Relaxed point defects in CuP3 (I-42d)

Each is one defect in a periodic cell, named by the atoms that it adds and removes. Nearby atoms may have rearranged, and its site needn't be the most stable one. Unless it was free, the lattice is the bulk crystal's, which may come from another functional.

One Cu vacancy (Cu11P36, charge -1), loosely relaxed in r2SCAN:
47
Lattice="2.6041 -7.8124 -5.0398 2.6041 7.8124 -5.0398 7.8124 -2.6041 5.0398" pbc="T T T"
Cu 5.172 -2.538 -7.623
P 3.912 -3.906 -6.336
P 6.502 -1.273 -6.32
P 3.904 1.266 -6.313
P 5.172 -5.21 -5.053
P 5.184 -0.008 -5.054
P 10.42 -0.031 -5.061
Cu 2.608 -2.604 -5.037
Cu 7.818 -2.599 -5.048
Cu 2.621 2.597 -5.029
P 3.908 -6.613 -3.892
P 11.703 -3.796 -3.895
P 6.466 -3.905 -3.799
P 3.915 -1.307 -3.752
P 9.127 -1.301 -3.764
P 6.464 1.301 -3.789
P 3.938 3.915 -3.769
Cu 2.639 -5.264 -2.573
P 5.218 -7.799 -2.55
Cu 7.813 -5.202 -2.538
P 5.207 -2.626 -2.53
P 10.412 -2.625 -2.546
Cu 2.557 -0.024 -2.468
Cu 7.797 0.007 -2.511
P 5.213 2.599 -2.523
P 6.527 -6.546 -1.264
P 3.924 -3.925 -1.278
P 9.101 -3.88 -1.257
P 6.511 -1.351 -1.255
P 3.888 1.336 -1.254
P 9.115 1.32 -1.261
P 6.53 3.875 -1.255
P 9.21 -9.106 -1.153
P 1.24 -1.326 -1.146
Cu 5.243 -5.212 0.024
P 2.609 -2.62 -0.016
P 7.806 -2.612 0.015
Cu 5.211 -0.003 0.001
P 7.832 2.614 0.002
P 9.084 -6.53 1.25
P 6.55 -3.911 1.307
P 3.897 -1.311 1.277
P 9.078 -1.297 1.274
P 6.55 1.304 1.257
P 7.854 -5.23 2.537
P 7.799 0.004 2.532
Cu 5.26 -2.567 2.58

One P vacancy (Cu12P35, charge +1), loosely relaxed in r2SCAN:
47
Lattice="2.6041 -7.8124 -5.0398 2.6041 7.8124 -5.0398 7.8124 -2.6041 5.0398" pbc="T T T"
Cu 5.214 -2.591 -7.542
P 7.81 -0.033 -7.514
P 3.944 -3.919 -6.255
P 3.889 1.296 -6.344
P 6.455 -1.246 -6.245
P 5.218 -5.235 -4.993
Cu 7.759 -2.642 -5.024
P 5.04 -0.085 -5.033
P 10.423 -0.057 -5.02
Cu 7.823 2.486 -4.951
P 5.213 5.129 -4.98
Cu 2.639 7.761 -5.019
P 3.941 -6.544 -3.752
P 11.675 -3.914 -3.758
P 9.097 -1.319 -3.785
P 6.357 1.241 -3.825
P 3.886 3.873 -3.759
P 6.45 -3.906 -3.705
Cu 2.64 -5.217 -2.501
Cu 7.831 -5.214 -2.502
P 5.111 -2.673 -2.468
P 10.408 -2.602 -2.514
Cu 7.745 0.001 -2.534
P 10.394 2.539 -2.467
P 5.194 2.562 -2.516
Cu 7.816 5.193 -2.502
Cu 2.382 0.136 -2.326
P 6.459 -1.392 -1.296
P 9.042 1.295 -1.254
P 6.488 3.881 -1.251
P 9.135 -9.13 -1.239
P 6.529 -6.551 -1.247
P 3.911 -3.978 -1.168
P 9.107 -3.869 -1.239
P 1.318 -1.424 -1.234
P 3.924 1.295 -1.221
Cu 10.217 -5.376 -0.104
P 7.786 -2.629 0.008
Cu 5.23 -0.057 0.032
Cu 10.386 -0.032 -0.018
P 7.776 2.602 0.017
P 9.054 -1.288 1.246
P 9.066 -6.552 1.335
P 6.526 -3.928 1.274
P 3.865 -1.322 1.291
P 6.518 1.293 1.277
P 7.814 0.011 2.557

One P vacancy (Cu12P35, charge -1), loosely relaxed in r2SCAN:
47
Lattice="2.6041 -7.8124 -5.0398 2.6041 7.8124 -5.0398 7.8124 -2.6041 5.0398" pbc="T T T"
Cu 5.281 -2.551 -7.558
P 7.686 0.041 -7.563
Cu 4.967 2.789 -7.366
P 3.955 -3.885 -6.367
P 3.939 1.193 -6.286
P 6.588 -1.328 -6.225
P 5.037 -5.291 -5.067
P 10.391 -0.011 -5.065
Cu 7.857 -2.681 -4.978
P 5.247 -0.068 -5.037
Cu 2.666 2.602 -5.043
P 6.393 -3.979 -3.84
P 11.701 -3.915 -3.758
P 3.936 -1.321 -3.78
P 9.15 -1.321 -3.757
P 6.488 1.308 -3.793
P 3.965 3.921 -3.768
Cu 7.781 -5.229 -2.56
P 5.231 -2.638 -2.569
P 10.418 -2.631 -2.522
Cu 2.64 0.028 -2.537
Cu 7.819 0.013 -2.516
P 5.232 2.607 -2.51
P 9.141 -9.03 -1.273
P 6.498 -6.595 -1.304
P 9.077 -3.895 -1.298
P 1.372 -1.316 -1.256
P 6.504 -1.328 -1.267
P 9.158 1.328 -1.273
P 6.566 3.882 -1.252
P 3.945 -3.876 -1.25
P 3.878 1.389 -1.237
Cu 10.246 5.069 -0.177
Cu 10.43 -5.198 -0.051
Cu 5.259 -5.225 -0.003
P 2.644 -2.591 0.026
P 7.815 -2.589 -0.027
Cu 5.183 -0.002 -0.01
P 7.846 2.584 -0.008
P 9.082 -6.486 1.191
P 6.544 1.298 1.232
P 6.547 -3.885 1.257
P 3.849 -1.25 1.326
P 9.093 -1.281 1.253
P 7.846 -5.178 2.501
Cu 5.239 -2.582 2.515
P 7.844 0.061 2.502

One P vacancy (Cu12P35, charge -3), relaxed in r2SCAN:
47
Lattice="2.6041 -7.8124 -5.0398 2.6041 7.8124 -5.0398 7.8124 -2.6041 5.0398" pbc="T T T"
P 7.817 -0.173 -7.553
Cu 5.063 -2.433 -7.379
Cu 5.262 2.446 -7.391
P 3.874 -4.001 -6.299
P 5.447 -1.062 -5.548
P 4.842 1.093 -5.545
P 5.171 -5.311 -5.059
Cu 7.513 -2.508 -5.134
P 10.369 -0.059 -5.073
Cu 2.648 2.756 -4.98
P 4.019 -1.468 -3.893
P 9.017 -1.337 -3.935
P 6.3 1.458 -3.926
P 6.451 -3.979 -3.82
P 11.603 -3.842 -3.778
P 3.983 -6.603 -3.708
P 3.891 4.125 -3.678
Cu 7.736 0.091 -2.708
Cu 7.833 -5.241 -2.565
P 5.176 -2.693 -2.559
P 10.407 -2.475 -2.566
Cu 2.715 -0.033 -2.641
P 5.218 2.734 -2.591
P 6.567 -1.377 -1.397
P 9.079 1.342 -1.353
P 3.969 1.367 -1.366
P 9.135 -9.129 -1.287
P 6.528 -6.597 -1.332
P 9.16 -3.897 -1.341
P 1.382 -1.318 -1.308
P 6.434 4.004 -1.274
P 3.949 -3.905 -1.214
P 7.875 -2.619 -0.112
Cu 5.328 0.029 -0.149
P 7.792 2.672 -0.052
Cu 10.31 -5.348 0.039
Cu 5.337 -5.21 0.01
P 2.67 -2.556 -0.004
Cu 0.041 -0.036 -0.005
P 3.983 -1.218 1.144
P 6.639 -3.899 1.235
P 9.147 -1.308 1.173
P 6.57 1.303 1.204
P 9.079 -6.684 1.355
P 7.872 -5.236 2.494
Cu 5.227 -2.598 2.456
P 7.847 -0.045 2.466

One P vacancy (Cu12P35, charge -2, atomic moments summing to 0.6 μB), loosely relaxed in r2SCAN:
47
Lattice="2.6041 -7.8124 -5.0398 2.6041 7.8124 -5.0398 7.8124 -2.6041 5.0398" pbc="T T T"
P 7.821 -0.174 -7.553
Cu 5.137 -2.406 -7.358
Cu 5.248 2.451 -7.397
P 3.89 -4.003 -6.316
P 5.36 -1.017 -5.495
P 4.822 1.141 -5.522
Cu 7.435 -2.456 -5.201
P 5.165 -5.311 -5.059
P 10.383 -0.047 -5.101
Cu 2.725 2.71 -4.971
P 9.008 -1.324 -3.991
P 3.977 -1.465 -3.862
P 6.3 1.449 -3.907
P 6.445 -3.971 -3.837
P 11.619 -3.819 -3.767
P 3.981 -6.607 -3.707
P 3.918 4.119 -3.665
Cu 7.759 0.082 -2.699
Cu 7.83 -5.243 -2.586
P 10.364 -2.474 -2.604
Cu 2.688 -0.021 -2.635
P 5.172 -2.709 -2.548
P 5.215 2.721 -2.547
P 9.141 -3.89 -1.359
P 6.56 -1.375 -1.407
P 9.146 -9.127 -1.295
P 6.528 -6.588 -1.339
P 1.38 -1.324 -1.301
P 9.129 1.308 -1.349
P 3.953 1.352 -1.343
P 3.947 -3.924 -1.206
P 6.462 3.989 -1.246
P 7.858 -2.619 -0.112
Cu 5.322 0.013 -0.143
Cu 10.305 -5.342 -0.009
Cu 5.334 -5.223 0.02
P 2.679 -2.556 0.001
Cu 0.045 -0.031 -0.012
P 7.836 2.642 -0.028
P 6.631 -3.904 1.241
P 9.142 -1.307 1.157
P 3.989 -1.228 1.157
P 6.574 1.294 1.197
P 9.089 -6.674 1.341
P 7.881 -5.237 2.493
Cu 5.227 -2.607 2.468
P 7.852 -0.044 2.453

One interstitial Cu atom (Cu13P36, charge -1), loosely relaxed in r2SCAN:
49
Lattice="2.6041 -7.8124 -5.0398 2.6041 7.8124 -5.0398 7.8124 -2.6041 5.0398" pbc="T T T"
Cu 5.204 -0.049 -9.994
P 7.77 -0.009 -7.558
Cu 5.228 -2.766 -7.505
Cu 5.042 2.686 -7.371
P 6.523 -1.356 -6.324
P 3.806 -3.934 -6.193
P 3.865 1.201 -6.189
Cu 7.821 -5.107 -5.088
Cu 7.878 -2.657 -5.094
P 5.28 -0.049 -5.066
P 10.435 -0.022 -5.04
Cu 2.629 2.621 -4.968
P 5.209 5.208 -5.003
P 4.903 -5.297 -4.876
P 6.725 1.273 -4.061
P 6.295 -3.92 -3.805
P 9.188 -1.381 -3.785
P 3.93 -1.241 -3.762
P 11.736 -4.012 -3.722
P 4.069 3.833 -3.74
P 3.702 -6.523 -3.529
P 5.433 2.426 -2.756
Cu 7.828 -5.161 -2.591
Cu 7.858 -0.025 -2.584
P 10.462 -2.668 -2.498
P 5.161 -2.562 -2.527
Cu 2.608 0.014 -2.45
P 6.611 -6.595 -1.353
P 6.662 3.786 -1.414
P 9.054 -3.843 -1.265
P 6.466 -1.243 -1.295
P 9.167 1.268 -1.279
P 3.724 1.613 -1.288
P 9.146 -9.132 -1.2
P 3.893 -3.821 -1.242
P 1.312 -1.317 -1.217
Cu 5.393 -5.128 -0.191
Cu 5.11 0.113 -0.106
Cu 10.351 -5.124 0.037
P 7.778 -2.508 -0.028
P 7.899 2.535 -0.026
P 6.538 -3.855 1.229
P 3.86 -1.222 1.228
P 6.577 1.265 1.245
P 9.068 -6.471 1.29
P 9.092 -1.278 1.305
P 7.811 -5.174 2.539
Cu 5.238 -2.489 2.463
P 7.817 -0.028 2.593

One interstitial Cu atom (Cu13P36, charge -3), relaxed in r2SCAN:
49
Lattice="2.6041 -7.8124 -5.0398 2.6041 7.8124 -5.0398 7.8124 -2.6041 5.0398" pbc="T T T"
Cu 5.305 -0.126 -9.878
Cu 5.239 2.466 -7.528
Cu 5.277 -2.463 -7.266
P 3.863 -4.102 -6.256
P 6.435 -0.925 -6.183
P 3.8 1.304 -6.21
Cu 7.693 -2.486 -5.096
P 10.417 -0.134 -5.051
Cu 7.874 2.462 -5.088
P 5.256 -5.292 -5.001
Cu 2.628 -2.694 -4.978
P 4.973 -0.015 -4.883
P 6.555 -3.945 -3.815
P 6.3 1.378 -3.797
P 3.875 4.062 -3.792
P 4.088 -6.623 -3.696
P 11.574 -3.884 -3.739
P 9.027 -1.262 -3.747
P 3.817 -1.367 -3.593
P 5.432 -8.008 -2.669
Cu 7.913 -5.25 -2.577
P 5.255 -2.69 -2.555
P 5.102 2.747 -2.576
P 10.356 -2.586 -2.471
Cu 7.74 0.184 -2.53
P 10.434 2.54 -2.504
Cu 2.549 0.034 -2.406
P 6.362 4.223 -1.544
P 6.634 -6.655 -1.356
P 6.674 -1.465 -1.385
P 3.956 -3.958 -1.288
P 3.966 1.349 -1.274
P 9.162 -3.969 -1.241
P 1.304 -1.382 -1.203
P 8.96 1.541 -1.223
P 9.092 -9.387 -1.079
Cu 5.584 0.122 -0.268
P 7.53 2.951 -0.2
P 2.744 -2.586 -0.062
P 7.861 -2.696 -0.026
Cu 10.32 0.058 0.005
P 4.135 -1.173 0.879
P 6.587 -3.997 1.216
P 6.766 1.33 1.229
P 9.093 -6.638 1.283
P 9.028 -1.343 1.326
Cu 9.046 1.523 1.413
Cu 5.298 -2.515 2.281
P 7.631 -0.237 2.678

One interstitial P atom (Cu12P37, charge +1), loosely relaxed in r2SCAN:
49
Lattice="2.6041 -7.8124 -5.0398 2.6041 7.8124 -5.0398 7.8124 -2.6041 5.0398" pbc="T T T"
Cu 5.133 -2.498 -7.635
P 6.819 -1.299 -6.721
P 3.899 1.294 -6.57
P 3.936 -3.889 -6.287
P 4.876 -0.599 -6.117
Cu 7.747 -2.523 -5.078
Cu 2.666 2.518 -5.075
P 5.235 -5.148 -5.039
Cu 2.76 -2.455 -4.953
P 5.184 5.179 -5.016
Cu 7.82 2.512 -4.946
P 5.666 -0.528 -4.092
P 3.959 -6.448 -3.856
P 11.582 -3.799 -3.875
P 9.061 -1.173 -3.876
P 3.869 3.896 -3.764
P 6.451 -3.837 -3.75
P 6.391 1.427 -3.642
P 3.861 -1.344 -3.275
P 5.373 -7.732 -2.764
Cu 2.604 -5.122 -2.66
P 10.272 -2.49 -2.644
Cu 7.84 -5.117 -2.522
P 10.398 2.552 -2.507
Cu 7.719 -0.006 -2.444
P 5.139 2.686 -2.414
P 5.14 -2.756 -2.288
Cu 2.455 0.056 -2.283
P 9.105 -9.042 -1.31
P 6.527 -6.467 -1.297
P 9.114 1.256 -1.25
P 9.173 -3.852 -1.232
P 6.56 -1.45 -1.179
P 1.205 -1.397 -1.157
P 3.902 1.356 -1.183
P 6.506 3.933 -1.217
P 3.839 -4.054 -1.142
P 7.819 -7.743 -0.068
Cu 10.383 -10.337 -0.02
Cu 5.333 0.039 -0.048
P 7.798 2.597 -0.039
P 7.848 -2.66 0.073
P 3.987 -1.305 1.115
P 9.096 -6.396 1.177
P 6.525 -3.943 1.316
P 9.116 -1.314 1.306
P 6.543 1.346 1.28
Cu 5.196 -2.59 2.509
P 7.839 0.047 2.506

One interstitial P atom (Cu12P37, charge +3), loosely relaxed in r2SCAN:
49
Lattice="2.6041 -7.8124 -5.0398 2.6041 7.8124 -5.0398 7.8124 -2.6041 5.0398" pbc="T T T"
Cu 5.053 -2.746 -7.757
P 6.519 -1.513 -6.628
P 3.735 1.555 -6.39
P 3.897 -3.973 -6.308
P 5.179 -5.265 -5.01
Cu 7.862 2.542 -4.952
Cu 7.709 -2.549 -4.946
P 5.993 -0.845 -4.655
P 4.49 0.769 -4.508
P 3.955 3.897 -3.882
P 3.921 -6.585 -3.762
P 11.68 -3.839 -3.843
P 4.168 -1.681 -3.82
P 9.162 -1.269 -3.761
P 6.509 -4.014 -3.739
P 6.299 1.599 -3.663
Cu 2.874 -0.011 -2.819
Cu 7.602 0.022 -2.659
P 5.26 -7.887 -2.556
Cu 2.633 -5.193 -2.58
Cu 7.834 -5.291 -2.467
P 10.408 -2.559 -2.506
P 5.272 -2.844 -2.334
P 5.156 2.868 -2.324
P 1.443 -1.288 -1.398
P 8.942 1.443 -1.37
P 9.148 -9.124 -1.282
P 9.124 -3.877 -1.275
P 3.925 1.39 -1.266
P 6.499 -6.602 -1.212
P 3.9 -4.031 -1.18
P 6.504 -1.382 -1.249
P 6.505 4.091 -1.158
P 2.661 -2.585 -0.05
Cu 0.086 -0.041 -0.076
Cu 5.253 0.049 -0.056
Cu 10.193 0.212 -0.057
P 7.842 -7.859 -0.019
Cu 10.408 -5.23 -0.046
P 7.829 -2.609 0
P 7.735 2.694 -0.002
P 9.097 -6.515 1.221
P 3.965 -1.292 1.187
P 9.094 -1.272 1.217
P 6.552 1.294 1.249
P 6.56 -3.894 1.27
P 7.838 -5.198 2.476
Cu 5.22 -2.589 2.495
P 7.812 -0.023 2.515

One interstitial P atom (Cu12P37, charge -1), relaxed in r2SCAN:
49
Lattice="2.6041 -7.8124 -5.0398 2.6041 7.8124 -5.0398 7.8124 -2.6041 5.0398" pbc="T T T"
Cu 5.115 -2.802 -7.886
P 6.592 -1.366 -6.885
P 3.838 1.32 -6.614
P 3.943 -3.866 -6.308
P 4.758 -0.543 -6.059
Cu 7.627 -2.408 -5.161
Cu 2.642 2.408 -5.064
P 5.234 -5.125 -5.041
Cu 2.825 -2.376 -5.003
P 5.202 5.163 -5.038
Cu 7.805 2.492 -4.918
P 5.631 -0.468 -4.162
P 9.024 -1.184 -3.9
P 3.995 3.744 -3.891
P 3.971 -6.439 -3.838
P 6.469 -3.806 -3.772
P 11.567 -3.839 -3.85
P 6.573 1.308 -3.471
P 3.891 -1.32 -3.258
P 5.298 -7.769 -2.688
Cu 2.6 -5.093 -2.663
P 10.243 -2.506 -2.695
Cu 7.823 -5.122 -2.522
P 5.227 2.646 -2.464
P 10.431 2.593 -2.481
Cu 7.795 5.228 -2.5
P 5.184 -2.724 -2.291
Cu 7.973 -0.023 -2.298
Cu 2.484 0.08 -2.273
P 9.092 -9.03 -1.281
P 6.51 -6.471 -1.3
P 9.137 -3.835 -1.241
P 6.584 -1.395 -1.157
P 3.917 1.397 -1.191
P 6.46 3.949 -1.206
P 3.867 -4.035 -1.137
P 1.236 -1.355 -1.138
P 9.229 1.345 -1.133
P 7.784 2.624 -0.056
Cu 10.366 -10.334 0.024
P 7.816 -7.717 -0.049
Cu 5.282 0.036 -0.013
P 7.818 -2.665 0.083
P 9.109 -6.349 1.16
P 3.945 -1.301 1.172
P 6.51 -3.946 1.34
P 9.093 -1.336 1.329
P 6.533 1.354 1.277
P 7.824 0.052 2.521

One interstitial P atom (Cu12P37, charge -3), loosely relaxed in r2SCAN:
49
Lattice="2.6041 -7.8124 -5.0398 2.6041 7.8124 -5.0398 7.8124 -2.6041 5.0398" pbc="T T T"
Cu 5.193 -0.044 -9.909
P 7.775 -0.011 -7.554
Cu 5.032 2.648 -7.381
Cu 5.307 -2.844 -7.328
P 6.695 -1.456 -6.267
P 3.916 1.102 -6.198
P 3.883 -4.05 -6.088
Cu 8.598 -2.545 -5.638
P 7.822 -4.767 -5.372
P 5.304 -0.233 -5.075
P 10.414 -0.028 -5.032
P 5.085 5.244 -4.994
Cu 2.599 -2.589 -4.926
P 5.094 -5.29 -4.756
P 6.611 1.154 -4.1
P 3.831 3.862 -3.9
P 6.3 -3.717 -3.798
P 9.211 -1.4 -3.805
P 3.873 -1.23 -3.657
P 3.781 -6.485 -3.538
P 11.877 -4.05 -3.525
P 5.211 2.41 -3.108
Cu 7.834 -0.07 -2.575
P 10.486 -2.717 -2.451
P 10.35 2.602 -2.472
Cu 7.641 -4.915 -2.396
P 5.04 -2.539 -2.374
Cu 2.527 0.06 -2.427
P 6.748 3.379 -1.819
P 4.017 1.557 -1.454
P 6.6 -6.584 -1.368
P 3.797 -3.807 -1.164
P 1.236 -1.291 -1.216
P 6.495 -1.301 -1.225
P 9.118 1.263 -1.239
P 9.106 -9.178 -1.142
P 9.086 -3.852 -1.133
Cu 5.322 -5.179 -0.151
Cu 10.362 -0.122 -0.051
Cu 5.198 0.079 -0.091
P 7.805 -2.534 0.056
P 8.009 2.677 0.077
P 6.352 1.703 1.115
P 3.826 -1.172 1.183
P 9.031 -6.486 1.318
P 6.468 -3.867 1.286
P 9.027 -1.236 1.38
Cu 5.11 -2.477 2.524
P 7.757 0.012 2.666

One interstitial P atom (Cu12P37, charge +2, atomic moments summing to 0.7 μB), loosely relaxed in r2SCAN:
49
Lattice="2.6041 -7.8124 -5.0398 2.6041 7.8124 -5.0398 7.8124 -2.6041 5.0398" pbc="T T T"
Cu 5.044 -2.716 -7.739
P 6.508 -1.492 -6.606
P 3.743 1.572 -6.449
P 3.911 -3.974 -6.301
Cu 2.62 -2.622 -5.066
P 5.205 -5.265 -5.019
Cu 7.697 -2.528 -4.941
Cu 7.873 2.544 -4.949
P 5.942 -0.824 -4.641
P 4.468 0.817 -4.545
P 3.925 3.905 -3.864
P 3.933 -6.574 -3.777
P 11.662 -3.841 -3.85
P 9.158 -1.256 -3.765
P 6.54 -4.04 -3.735
P 4.154 -1.68 -3.744
P 6.299 1.603 -3.683
Cu 2.881 -0.003 -2.788
Cu 7.599 0.027 -2.659
P 5.251 -7.883 -2.559
Cu 2.647 -5.17 -2.618
Cu 7.869 -5.3 -2.461
P 10.409 -2.547 -2.522
P 5.279 -2.882 -2.35
P 5.154 2.859 -2.335
P 1.435 -1.303 -1.387
P 8.934 1.437 -1.363
P 9.148 -9.114 -1.284
P 9.149 -3.88 -1.263
P 6.514 -1.417 -1.266
P 3.944 1.374 -1.26
P 6.503 -6.594 -1.219
P 3.894 -4.041 -1.174
P 6.488 4.087 -1.159
Cu 0.082 -0.041 -0.075
Cu 5.266 0.002 -0.064
Cu 10.196 0.186 -0.067
P 7.838 -7.849 -0.025
P 2.643 -2.6 -0.04
P 7.841 -2.618 -0.004
P 7.729 2.688 -0.012
P 9.082 -6.492 1.208
P 3.945 -1.295 1.189
P 9.104 -1.288 1.228
P 6.554 1.274 1.246
P 6.564 -3.889 1.276
P 7.831 -5.199 2.486
Cu 5.214 -2.585 2.501
P 7.827 -0.021 2.511

One interstitial P atom (Cu12P37, charge -2, atomic moments summing to 0.6 μB), loosely relaxed in r2SCAN:
49
Lattice="2.6041 -7.8124 -5.0398 2.6041 7.8124 -5.0398 7.8124 -2.6041 5.0398" pbc="T T T"
Cu 5.186 -0.06 -9.914
P 7.781 -0.022 -7.56
Cu 5.037 2.644 -7.395
Cu 5.314 -2.855 -7.349
P 6.681 -1.451 -6.286
P 3.911 1.106 -6.213
P 3.871 -4.043 -6.099
Cu 8.547 -2.552 -5.61
P 5.288 -0.208 -5.079
P 10.422 -0.03 -5.015
P 5.115 5.25 -5.016
Cu 2.593 -2.587 -4.933
P 5.063 -5.298 -4.754
P 6.603 1.17 -4.097
P 3.847 3.864 -3.935
P 6.297 -3.793 -3.758
P 9.198 -1.391 -3.793
P 3.878 -1.233 -3.673
P 3.767 -6.511 -3.54
P 11.876 -4.052 -3.52
P 5.214 2.439 -3.112
Cu 7.832 -0.041 -2.569
P 10.469 -2.717 -2.462
P 10.348 2.62 -2.48
Cu 7.656 -4.962 -2.363
P 5.078 -2.525 -2.403
Cu 2.54 0.07 -2.437
P 6.747 3.401 -1.774
P 6.599 -6.609 -1.35
P 3.965 1.612 -1.449
P 3.818 -3.808 -1.2
P 1.244 -1.287 -1.219
P 6.491 -1.279 -1.226
P 9.116 1.292 -1.23
P 9.118 -9.171 -1.139
P 9.081 -3.847 -1.132
P 5.245 2.996 -0.322
Cu 5.322 -5.186 -0.165
Cu 10.36 -0.115 -0.061
Cu 5.193 0.1 -0.078
P 7.797 -2.526 0.061
P 8.015 2.679 0.107
P 3.841 -1.186 1.185
P 6.385 1.654 1.152
P 9.03 -6.477 1.324
P 6.463 -3.872 1.265
P 9.03 -1.228 1.373
Cu 5.128 -2.484 2.526
P 7.754 0.013 2.665

One interstitial P atom (Cu12P37, charge -4, atomic moments summing to 0.5 μB), loosely relaxed in r2SCAN:
49
Lattice="2.6041 -7.8124 -5.0398 2.6041 7.8124 -5.0398 7.8124 -2.6041 5.0398" pbc="T T T"
Cu 5.169 -0.069 -9.895
P 7.749 -0.005 -7.56
Cu 5.014 -2.754 -7.381
Cu 5.065 2.641 -7.226
P 6.605 -1.502 -6.378
P 3.827 -4.111 -6.077
Cu 8.514 -2.445 -5.608
P 4.168 1.457 -5.506
P 5.507 -0.256 -4.976
P 10.448 -0.035 -4.986
Cu 2.595 -2.607 -4.921
P 5.116 5.243 -4.94
P 5.083 -5.307 -4.733
P 6.958 0.931 -3.965
P 9.25 -1.452 -3.767
P 11.629 -4.054 -3.683
P 6.234 -3.727 -3.749
P 3.948 -1.284 -3.684
P 5.166 2.098 -3.641
P 3.968 4.02 -3.584
P 3.713 -6.492 -3.49
P 10.601 -2.64 -2.476
Cu 2.461 -0.019 -2.513
Cu 7.664 -4.902 -2.443
P 5.111 -2.561 -2.357
Cu 8.029 -0.178 -2.417
P 10.383 2.613 -2.438
P 4.242 1.183 -1.903
P 6.673 3.601 -1.785
P 6.657 -6.606 -1.372
P 9.16 -3.855 -1.202
P 6.588 -1.352 -1.191
P 1.257 -1.298 -1.182
P 9.116 1.317 -1.183
P 9.124 -9.167 -1.117
P 3.884 -3.826 -1.074
P 4.771 2.977 -0.778
Cu 5.223 -0.014 -0.16
P 7.761 2.7 -0.171
Cu 5.419 -5.231 -0.104
P 7.879 -2.591 0.035
Cu 10.246 0.234 0.313
P 5.966 1.879 0.774
P 3.826 -1.125 1.152
P 6.539 -3.863 1.294
P 9.088 -6.517 1.401
P 8.963 -1.21 1.442
Cu 5.155 -2.404 2.472
P 7.643 0.067 2.676

Cu in place of one P atom (Cu13P35, charge +2), loosely relaxed in r2SCAN:
48
Lattice="2.6041 -7.8124 -5.0398 2.6041 7.8124 -5.0398 7.8124 -2.6041 5.0398" pbc="T T T"
Cu 5.271 -2.585 -7.591
P 7.77 -0.098 -7.487
Cu 5.017 2.749 -7.408
P 3.878 -3.83 -6.391
P 3.961 1.19 -6.316
P 6.525 -1.378 -6.221
P 5.094 -5.164 -5.109
Cu 2.674 2.579 -5.086
Cu 7.866 -2.685 -4.975
P 5.247 -0.057 -4.997
P 5.24 5.208 -5.006
Cu 3.984 -6.544 -3.754
P 6.407 -3.915 -3.819
P 3.903 -1.298 -3.783
P 9.155 -1.29 -3.781
P 6.495 1.314 -3.773
P 3.959 3.89 -3.791
P 11.696 -3.919 -3.744
Cu 7.776 -5.215 -2.57
P 5.214 -2.603 -2.534
P 10.412 -2.649 -2.5
Cu 2.619 0.043 -2.534
Cu 7.833 0.019 -2.523
P 5.225 2.601 -2.503
P 9.144 -9.032 -1.269
P 6.489 -6.572 -1.294
P 9.045 -3.885 -1.288
P 6.504 -1.285 -1.27
P 9.157 1.322 -1.277
P 6.55 3.889 -1.267
P 3.943 -3.883 -1.249
P 1.374 -1.291 -1.24
P 3.866 1.385 -1.247
Cu 10.233 5.069 -0.151
P 7.816 -7.805 -0.003
Cu 5.246 -5.228 0.009
Cu 10.39 -5.184 -0.04
P 7.8 -2.568 -0.013
Cu 5.167 0.008 -0.015
P 7.842 2.574 -0.013
P 9.09 -6.46 1.223
P 6.544 -3.88 1.247
P 9.104 -1.278 1.234
P 6.528 1.303 1.214
P 3.901 -1.289 1.302
P 7.839 -5.16 2.53
Cu 5.265 -2.592 2.535
P 7.838 0.038 2.477

Cu in place of one P atom (Cu13P35, charge -2), relaxed in r2SCAN:
48
Lattice="2.6041 -7.8124 -5.0398 2.6041 7.8124 -5.0398 7.8124 -2.6041 5.0398" pbc="T T T"
Cu 5.176 -2.676 -7.656
P 7.786 -0.088 -7.594
P 6.432 -1.281 -6.438
P 3.898 -3.927 -6.297
P 3.94 1.244 -6.345
P 5.204 -5.236 -5.061
Cu 7.716 -2.576 -5.092
P 10.357 -0.016 -5.053
Cu 2.618 2.564 -5.061
P 5.209 5.168 -5.051
Cu 12.991 -2.616 -5.028
Cu 5.236 -0.035 -5.022
Cu 7.82 2.591 -4.991
P 3.924 -6.524 -3.788
P 6.447 -3.91 -3.798
P 11.639 -3.91 -3.787
P 3.945 -1.352 -3.772
P 9.065 -1.308 -3.809
P 6.443 1.326 -3.767
P 3.971 3.842 -3.803
Cu 2.552 -5.194 -2.577
P 5.1 -2.638 -2.553
Cu 7.79 -5.231 -2.544
P 10.401 -2.555 -2.51
Cu 2.591 -0.054 -2.504
Cu 7.795 0.006 -2.508
P 5.286 2.593 -2.53
P 10.405 2.576 -2.517
P 9.103 -9.089 -1.265
P 6.469 -6.562 -1.279
P 3.892 -3.96 -1.252
P 9.1 -3.894 -1.286
P 6.5 -1.392 -1.307
P 3.906 1.334 -1.301
P 1.288 -1.354 -1.229
P 9.087 1.304 -1.243
P 6.489 3.929 -1.235
Cu 5.228 -0.014 -0.057
Cu 10.393 -5.226 0.007
P 7.802 -2.625 -0.019
P 7.772 2.616 -0.016
P 9.034 -6.506 1.209
P 3.905 -1.312 1.198
P 6.528 1.274 1.24
P 6.537 -3.916 1.263
P 9.091 -1.33 1.26
Cu 5.205 -2.6 2.507
P 7.822 -0.015 2.509
